Relaxed structures from a DFT study of the aqueous cleavage of the Si-O bond of SiF3-OB(OH)2 (a cluster model of borosilicate glass) by H3PO4; 3 further explicit waters

They can include metastable forms and fragments. Learned potentials proposed many of the starting structures.

The reactants' complex (1 B, 3 F, 11 H, 10 O, 1 P and 1 Si atoms, singlet), relaxed in B3LYP-D4 in a continuum of water:
27
pbc="F F F"
O 2.456 0.004 -1.529
B 1.869 -0.625 -0.461
O 1.387 -1.883 -0.544
O 1.81 0.117 0.7
Si 1.653 0.823 2.09
F 3.102 1.09 2.696
F 0.913 -0.031 3.199
F 0.978 2.253 2.016
O -1.383 0.014 -1.328
P -1.623 0.926 -0.078
O -3.184 1.186 0.071
O -1.039 2.312 -0.481
O -1.137 0.356 1.205
O -0.518 -2.28 1.303
O 1.306 2.567 -1.471
O -1.909 -2.491 -1.029
H 2.446 -0.52 -2.345
H 0.817 -2.142 0.225
H -1.615 -0.978 -1.218
H -3.619 1.552 -0.719
H -0.094 2.363 -0.881
H -0.774 -1.329 1.411
H -0.491 -2.672 2.188
H 1.761 1.707 -1.607
H 1.264 2.98 -2.347
H -2.859 -2.658 -0.928
H -1.517 -2.641 -0.137

The products' complex (1 B, 3 F, 11 H, 10 O, 1 P and 1 Si atoms, singlet), relaxed in B3LYP-D4 in a continuum of water:
27
pbc="F F F"
O -2.424 -1.061 0.396
B -2.124 -0.922 1.727
O -0.987 -1.581 2.149
O -2.948 -0.197 2.537
Si -0.335 1.86 -0.353
F -1.484 1.485 -1.443
F -1.204 3.235 0.097
F -0.467 1.287 1.168
O 1.4 -1.071 1.044
P 1.554 -0.683 -0.473
O 0.533 0.403 -0.841
O 2.983 -0.277 -0.698
O 1.239 -1.935 -1.353
O -1.161 -2.82 -1.283
O 3.318 2.023 -1.48
O 0.978 2.792 -0.811
H -3.212 -0.575 0.111
H -0.816 -1.518 3.101
H 0.484 -1.282 1.379
H 0.279 -2.301 -1.315
H 0.864 3.748 -0.691
H -1.661 -2.222 -0.678
H -1.205 -3.697 -0.871
H 3.237 0.988 -1.166
H 3.432 2.044 -2.447
H 2.392 2.41 -1.267
H -2.665 -0.133 3.461

An intermediate (1 B, 3 F, 11 H, 10 O, 1 P and 1 Si atoms, singlet), relaxed in B3LYP-D4 in a continuum of water:
27
pbc="F F F"
O -0.364 -2.733 1.15
B -1.445 -1.875 1.154
O -2.696 -2.385 1.33
O -1.155 -0.548 0.975
Si -1.95 0.898 0.953
F -2.189 1.751 2.317
F -2.478 1.508 -0.473
F -3.479 0.182 1.165
O 1.043 0.925 -1.138
P 1.016 1.521 0.318
O 1.837 0.66 1.219
O 1.58 3.006 0.247
O -0.434 1.787 0.733
O 2.063 -1.825 0.786
O -0.756 1.861 -2.713
O 2.231 -1.532 -1.748
H -0.582 -3.668 1.29
H -3.363 -1.673 1.325
H 0.372 1.327 -1.8
H 1.977 -0.821 1.025
H 1.867 -0.62 -1.715
H 1.157 -2.232 0.954
H 2.195 -1.819 -0.234
H -1.513 1.901 -2.099
H -0.598 2.78 -2.982
H 3.133 -1.442 -2.095
H 2.532 3.067 0.055

An intermediate (1 B, 3 F, 11 H, 10 O, 1 P and 1 Si atoms, singlet), relaxed in B3LYP-D4 in a continuum of water:
27
pbc="F F F"
O 0.563 -2.783 1.682
B -0.514 -1.934 1.59
O -1.732 -2.328 2.077
O -0.279 -0.718 1.002
Si -1.275 0.608 0.453
F -0.701 1.655 1.64
F -2.228 1.782 -0.261
F -2.588 0.106 1.385
O 1.832 0.39 -2.313
P 1.532 0.903 -0.877
O 2.049 -0.118 0.184
O 2.322 2.223 -0.766
O 0.041 1.104 -0.674
O -1.884 -0.576 -0.922
O 0.033 -1.537 -2.56
O 1.417 3.469 1.263
H 0.352 -3.619 2.125
H -2.385 -1.611 1.975
H 1.238 -0.389 -2.551
H 1.235 -0.521 0.652
H 2.037 2.782 0.064
H -1.188 -0.955 -1.534
H -2.584 -0.203 -1.485
H -0.315 -1.707 -3.451
H 0.366 -2.395 -2.246
H 0.647 2.917 1.515
H 2.008 3.456 2.033

An intermediate (1 B, 3 F, 11 H, 10 O, 1 P and 1 Si atoms, singlet), relaxed in B3LYP-D4 in a continuum of water:
27
pbc="F F F"
O 0.805 -1.892 2.891
B -0.335 -1.366 2.368
O -1.514 -1.362 3.034
O -0.22 -0.827 1.078
Si -1.315 0.379 0.068
F -1.107 1.499 1.296
F -2.279 1.365 -0.846
F -2.628 -0.332 0.829
O 1.922 0.472 -2.464
P 1.616 0.579 -0.93
O 1.969 -0.653 -0.149
O 2.423 1.851 -0.517
O 0.107 0.892 -0.776
O -1.439 -0.999 -1.176
O -0.198 -0.801 -3.49
O 1.399 2.748 1.683
H 0.683 -2.283 3.769
H -2.239 -0.996 2.495
H 1.22 -0.042 -2.959
H 0.729 -0.904 0.674
H 2.108 2.235 0.378
H -1.019 -0.914 -2.089
H -2.288 -1.466 -1.251
H -0.667 -0.266 -4.153
H -0.052 -1.665 -3.91
H 0.504 2.351 1.662
H 1.815 2.396 2.485

An intermediate (1 B, 3 F, 11 H, 10 O, 1 P and 1 Si atoms, singlet), relaxed in B3LYP-D4 in a continuum of water:
27
pbc="F F F"
O -2.457 -0.967 -0.801
B -2.311 -0.931 0.553
O -2.705 -1.943 1.366
O -1.722 0.187 1.145
Si -0.419 1.619 0.338
F -1.458 1.531 -0.984
F -1.422 2.733 1.068
F 0.375 1.362 1.803
O 1.099 -1.378 1.452
P 1.553 -0.72 0.077
O 0.455 0.267 -0.371
O 2.915 -0.102 0.173
O 1.572 -1.911 -0.918
O -0.633 -2.93 -1.713
O 3.089 2.283 -0.565
O 0.667 2.78 -0.312
H -2.166 -0.13 -1.216
H -3.136 -2.676 0.899
H 0.897 -0.717 2.14
H 0.672 -2.324 -1.202
H 0.483 3.697 -0.059
H -1.349 -2.301 -1.476
H -0.845 -3.748 -1.235
H 2.063 2.558 -0.49
H 3.103 1.272 -0.286
H 3.351 2.34 -1.501
H -1.67 0.147 2.114
